Relaxed structures: P3121 BeF2(10-11) on Fm-3m NaBr(100)

3 cells of BeF2(10-11) on 5 of NaBr(100), with [1-10-1] along [01-3]; the film is strained by +1.7% and −4.8% in the plane and +1.0% along its normal. The learned potential PET-MAD placed the film on the substrate, for up to three pairs of terminations. DFT then relaxed up to 6 Å on each side of the interface, with the rest of the substrate held and the rest of the film rigid, and the same atoms of each slab alone.

The interface (54 Be, 35 Br, 108 F and 35 Na atoms), relaxed in r2SCAN+rVV10:
232
Lattice="4.165 8.3299 0 -8.3299 4.165 0 0 0 51.2" pbc="T T F"
Br -2.081 2.077 6.533
Br -6.246 6.242 6.533
Br -2.081 6.242 6.533
Br 2.084 6.242 6.533
Br -2.081 10.407 6.533
Na -4.162 4.162 6.662
Na 0.003 4.162 6.662
Na -4.162 8.327 6.662
Na 0.003 8.327 6.662
Na -4.162 12.492 6.662
Na -2.074 2.085 9.524
Na -6.239 6.25 9.524
Na -2.074 6.25 9.524
Na 2.091 6.25 9.524
Na -2.074 10.415 9.524
Br -4.165 4.162 9.561
Br 0 4.162 9.561
Br -4.165 8.327 9.561
Br 0 8.327 9.561
Br -4.165 12.492 9.561
Na 0 0 12.494
Br -2.083 2.083 12.494
Na -4.165 4.165 12.494
Na 0 4.165 12.494
Br -6.247 6.247 12.494
Br -2.083 6.247 12.494
Br 2.083 6.247 12.494
Na -4.165 8.33 12.494
Na 0 8.33 12.494
Br -2.083 10.412 12.494
Br 0 0 15.439
Na -2.083 2.083 15.439
Br -4.165 4.165 15.439
Br 0 4.165 15.439
Na -6.247 6.247 15.439
Na -2.083 6.247 15.439
Na 2.083 6.247 15.439
Br -4.165 8.33 15.439
Br 0 8.33 15.439
Na -2.083 10.412 15.439
Na 0 0 18.384
Br -2.083 2.083 18.384
Na -4.165 4.165 18.384
Na 0 4.165 18.384
Br -6.247 6.247 18.384
Br -2.083 6.247 18.384
Br 2.083 6.247 18.384
Na -4.165 8.33 18.384
Na 0 8.33 18.384
Br -2.083 10.412 18.384
Br -0.034 0.017 21.349
Na -2.041 2.09 21.338
Br -4.127 4.124 21.338
Na -6.266 6.211 21.298
Na 2.131 6.263 21.291
Br -4.177 8.332 21.253
Na -2.094 10.438 21.269
Br 0.017 4.208 21.445
Na -2.092 6.232 21.397
Br 0.063 8.299 21.39
Br -6.187 6.393 24.108
Na -4.087 8.309 24.121
Br -2.088 10.292 24.052
Br -2.181 6.136 24.343
Na -0.105 8.277 24.332
Na -4.379 4.162 24.376
Na 0.061 4.239 24.596
Br 2.444 6.435 24.848
Br -2.197 2.122 24.879
Na -7.659 4.233 25.2
F -5.666 4.05 26.357
F 1.082 4.043 26.514
F -0.054 8.157 26.451
Be -2.583 2.343 27.095
Be 2.767 6.516 27.079
F 0.457 1.694 27.276
F 3.764 7.727 27.308
F -2.294 10.133 27.332
F -0.912 5.946 27.384
F -4.026 2.544 27.508
Be 1.278 3.025 27.537
Be -5.504 3.053 27.45
F -1.69 3.552 27.497
F -3.14 7.729 27.523
Be 0.006 7.215 27.57
F -4.757 9.5 27.645
Be -4.058 6.57 27.687
F -5.512 6.703 27.723
F 1.477 6.684 27.843
F -1.996 1.159 27.864
F -3.362 5.293 27.9
Be -0.518 0.774 28.046
Be -3.274 9.221 28.03
Be -1.806 4.956 28.091
F -5.874 3.674 28.854
F -0.451 7.859 28.923
F 0.885 3.543 28.953
F -0.176 0.777 29.539
F -1.552 5 29.607
F -3.063 9.223 29.561
Be 1.217 3.525 30.447
Be -5.672 3.556 30.372
F -3.892 7.042 30.442
Be -0.16 7.729 30.416
F -2.458 2.851 30.493
F 3.08 7.012 30.502
Be -1.56 4.07 30.838
F -4.67 4.666 30.816
F 2.223 4.653 30.807
F -6.363 6.402 30.834
F 0.562 6.426 30.816
Be 3.987 8.233 30.817
Be -2.982 8.285 30.794
F 0.865 8.814 30.849
F -0.788 10.586 30.776
F -7.043 3.627 31.099
F -1.543 7.819 31.122
Be -3.493 1.959 31.214
F -0.124 3.614 31.207
Be -4.893 6.126 31.223
Be 2.031 6.127 31.214
F -0.726 0.691 32.042
F -2.114 4.856 32.042
F -3.502 9.021 32.042
F -3.308 2.154 32.736
F -4.696 6.319 32.736
F 2.246 6.319 32.736
Be -0.46 0.698 33.567
Be -1.848 4.863 33.567
Be -3.236 9.028 33.567
F -5.564 4.172 33.66
F 1.378 4.172 33.66
F -0.01 8.337 33.66
F 0.532 1.832 33.926
F -0.856 5.997 33.926
F -2.245 10.162 33.926
F -1.124 3.592 34.027
Be -4.665 5.396 33.974
Be 2.276 5.396 33.974
F -2.512 7.757 34.027
Be 0.888 9.561 33.974
F -3.9 11.922 34.027
F -3.211 4.954 34.284
F -4.599 9.119 34.284
F 2.342 9.119 34.284
Be 0.348 3.284 34.386
Be -1.04 7.449 34.386
Be -2.428 11.614 34.386
F -3.799 1.98 35.217
F -5.188 6.146 35.217
F 1.754 6.145 35.217
F -6.381 3.443 35.912
F 0.56 3.443 35.912
F -0.828 7.608 35.912
Be -3.533 1.987 36.743
Be -4.922 6.152 36.743
Be 2.02 6.152 36.743
F -0.307 1.296 36.836
F -1.696 5.461 36.836
F -3.084 9.626 36.836
F -2.542 3.121 37.102
F -3.93 7.286 37.102
F 3.012 7.286 37.102
Be 0.591 2.52 37.15
F -4.197 4.881 37.203
Be -0.798 6.685 37.15
F -5.586 9.046 37.203
F 1.356 9.046 37.203
Be -2.186 10.85 37.15
F -6.285 6.244 37.459
F 0.657 6.244 37.459
F -0.731 10.408 37.459
Be -2.725 4.574 37.562
Be -4.113 8.738 37.562
Be 2.828 8.739 37.562
F 0.069 3.27 38.393
F -1.32 7.435 38.393
F -2.708 11.6 38.393
F -1.125 0.568 39.087
F -2.513 4.732 39.087
F -3.902 8.898 39.087
F -3.353 2.543 39.937
Be 0.351 3.264 39.913
F -4.742 6.708 39.937
F 2.2 6.708 39.937
Be -1.037 7.429 39.913
Be -2.426 11.594 39.913
Be -2.494 3.773 40.3
F -5.608 4.388 40.294
F 1.334 4.388 40.294
Be -3.882 7.938 40.3
Be 3.059 7.938 40.3
F -0.054 8.552 40.294
F -7.261 6.148 40.357
F -0.319 6.148 40.357
F -1.708 10.313 40.357
F -1.022 3.356 40.654
Be -5.773 5.857 40.728
Be 1.169 5.857 40.728
F -2.41 7.521 40.654
Be -0.219 10.022 40.728
F -3.798 11.685 40.654
F -3.062 4.463 41.556
F -4.45 8.628 41.556
F 2.491 8.628 41.556
F -5.523 6.107 42.211
F 1.418 6.107 42.211
F 0.03 10.272 42.211
Be -2.802 4.64 43.07
Be -4.191 8.805 43.07
Be 2.751 8.805 43.07
F -0.371 1.649 43.153
F -6.335 3.988 43.184
F 0.607 3.988 43.184
F -1.759 5.814 43.153
F -0.781 8.153 43.184
F -3.147 9.979 43.153
Be -0.506 3.088 43.421
Be -1.894 7.253 43.421
Be -3.283 11.418 43.421
Be -5.556 5.355 43.616
Be 1.386 5.355 43.616
Be -0.003 9.52 43.616
F -1.928 3.483 43.654
F -3.316 7.648 43.654
F 3.625 7.648 43.654
F -4.058 4.899 43.85
F -5.446 9.064 43.85
F 1.495 9.064 43.85
F -6.241 6.066 44.661
F 0.701 6.066 44.661
F -0.687 10.231 44.661

The strained slab of P3121 BeF2(10-11) alone (54 Be and 108 F atoms), relaxed in r2SCAN+rVV10:
162
Lattice="4.165 8.3299 0 -8.3299 4.165 0 0 0 32" pbc="T T F"
F -5.463 4.03 6.934
F 1.475 4.031 6.933
F 0.085 8.195 6.934
F 0.436 1.763 7.727
F -0.953 5.928 7.727
F -2.34 10.093 7.727
F -1.806 3.504 7.927
F -3.194 7.67 7.927
F 3.748 7.669 7.926
Be -5.585 3.038 7.961
Be 1.355 3.038 7.96
Be -0.034 7.203 7.961
Be -2.715 2.339 8.145
Be -4.103 6.505 8.144
Be 2.838 6.504 8.143
F -1.963 1.105 8.411
F -4.141 2.418 8.402
F -3.351 5.272 8.414
F -5.529 6.585 8.399
F 1.413 6.585 8.398
F -4.739 9.436 8.411
Be -0.418 0.798 8.498
Be -1.807 4.963 8.499
Be -3.195 9.129 8.498
F -6.082 3.606 9.368
F 0.86 3.606 9.368
F -0.529 7.771 9.368
F -0.109 0.818 10.014
F -1.496 4.983 10.015
F -2.885 9.149 10.014
Be -5.725 3.549 10.848
Be 1.217 3.549 10.848
Be -0.172 7.714 10.848
F -2.472 2.868 10.909
F -3.861 7.034 10.909
F 3.081 7.033 10.909
F -4.706 4.673 11.227
F 2.236 4.673 11.227
F 0.847 8.838 11.227
Be -1.544 4.085 11.267
F -6.361 6.436 11.27
F 0.58 6.437 11.27
Be 4.009 8.25 11.267
Be -2.932 8.25 11.266
F -0.808 10.601 11.27
F -7.06 3.617 11.64
F -0.118 3.617 11.641
F -1.507 7.783 11.641
Be -3.51 1.969 11.653
Be -4.898 6.134 11.653
Be 2.044 6.134 11.653
F -0.716 0.693 12.48
F -2.105 4.858 12.48
F -3.493 9.023 12.48
F -3.298 2.156 13.175
F -4.687 6.321 13.175
F 2.255 6.321 13.175
Be -0.45 0.7 14.006
Be -1.839 4.865 14.006
Be -3.227 9.03 14.006
F -5.554 4.174 14.099
F 1.387 4.174 14.099
F -0.001 8.339 14.099
F 0.541 1.834 14.365
Be -4.656 5.397 14.413
Be 2.285 5.397 14.413
F -0.847 5.998 14.365
Be 0.897 9.562 14.413
F -2.236 10.164 14.365
F -1.115 3.594 14.466
F -2.503 7.759 14.466
F -3.891 11.924 14.466
F -3.202 4.956 14.722
F -4.59 9.121 14.722
F 2.352 9.121 14.722
Be 0.358 3.286 14.825
Be -1.031 7.451 14.825
Be -2.419 11.616 14.825
F -3.79 1.982 15.656
F -5.178 6.147 15.656
F 1.763 6.147 15.656
F -6.372 3.445 16.351
F 0.57 3.445 16.351
F -0.819 7.61 16.351
Be -3.524 1.989 17.182
Be -4.912 6.154 17.182
Be 2.029 6.154 17.182
F -0.298 1.298 17.275
F -1.687 5.463 17.275
F -3.075 9.628 17.275
F -2.532 3.123 17.541
F -3.921 7.288 17.541
F 3.021 7.288 17.541
Be 0.6 2.522 17.589
F -4.188 4.883 17.641
Be -0.788 6.687 17.589
F -5.577 9.048 17.641
F 1.365 9.048 17.641
Be -2.177 10.852 17.589
F -6.275 6.245 17.898
F 0.666 6.245 17.898
F -0.722 10.41 17.898
Be -2.716 4.575 18.001
Be -4.104 8.74 18.001
Be 2.837 8.74 18.001
F 0.078 3.272 18.832
F -1.31 7.437 18.832
F -2.699 11.601 18.832
F -1.116 0.569 19.526
F -2.504 4.734 19.526
F -3.892 8.899 19.526
F -3.344 2.545 20.375
Be 0.36 3.266 20.352
F -4.732 6.71 20.375
F 2.209 6.71 20.375
Be -1.028 7.431 20.352
Be -2.416 11.595 20.352
Be -2.485 3.775 20.739
F -5.598 4.389 20.733
F 1.343 4.389 20.733
Be -3.873 7.94 20.739
Be 3.068 7.94 20.739
F -0.045 8.554 20.733
F -7.252 6.15 20.796
F -0.31 6.15 20.796
F -1.698 10.315 20.796
F -1.012 3.357 21.092
F -2.401 7.522 21.092
F -3.789 11.687 21.092
Be -5.763 5.859 21.167
Be 1.178 5.859 21.167
Be -0.21 10.024 21.167
F -3.053 4.465 21.994
F -4.441 8.63 21.994
F 2.501 8.63 21.994
F -5.514 6.109 22.65
F 1.427 6.109 22.65
F 0.039 10.274 22.65
Be -2.793 4.642 23.509
Be -4.181 8.807 23.509
Be 2.76 8.807 23.509
F -0.361 1.651 23.592
F -6.326 3.99 23.623
F 0.616 3.99 23.623
F -1.75 5.816 23.592
F -0.772 8.154 23.623
F -3.138 9.981 23.592
Be -0.497 3.09 23.86
Be -1.885 7.255 23.86
Be -3.273 11.42 23.86
F -1.919 3.485 24.093
Be -5.547 5.357 24.055
Be 1.395 5.357 24.055
F -3.307 7.65 24.093
F 3.635 7.65 24.093
Be 0.006 9.522 24.055
F -4.049 4.901 24.289
F -5.437 9.066 24.289
F 1.504 9.066 24.289
F -6.231 6.068 25.099
F 0.71 6.068 25.099
F -0.678 10.233 25.099
